Relaxed surfaces of MgZrTa2N4 (P-3m1)

Miller indices refer to the conventional cell with roughly a = 3.0 Å, c = 10.4 Å. A slab's termination, or an adsorbate's site, needn't be the most stable one. Unless it was free, the lattice is the bulk crystal's, which may come from another functional.

A (0001) slab (2 Mg, 8 N, 4 Ta and 2 Zr atoms), relaxed in r2SCAN:
16
Lattice="3.0653 0 0 0 5.3093 0 0 0 25.5949" pbc="T T F"
Mg 0 5.252 7.751
N 1.533 0.82 8.832
N 0 3.591 8.94
Ta 0 1.808 10.048
Ta 1.533 4.392 10.155
N 1.533 0.937 11.434
N 0 3.484 11.487
Zr 0 0.001 12.715
Zr 1.533 2.653 12.88
N 1.533 4.48 14.107
N 0 1.717 14.161
Ta 0 3.572 15.44
Ta 1.533 0.847 15.547
N 1.533 4.373 16.655
N 0 1.835 16.763
Mg 1.533 2.711 17.844

A (0001) slab with Mg beyond the crystal's formula (2 Mg, 4 N, 2 Ta and 1 Zr atoms), relaxed in r2SCAN:
9
Lattice="3.0653 0 0 -1.5327 2.6546 0 0 0 25.5949" pbc="T T F"
Mg 0 0 7.541
N 1.533 0.885 8.776
Ta 0 1.77 10.1
N 1.533 0.885 11.422
Zr 0 0 12.797
N 0 1.77 14.172
Ta 1.533 0.885 15.495
N 0 1.77 16.819
Mg 0 0 18.054
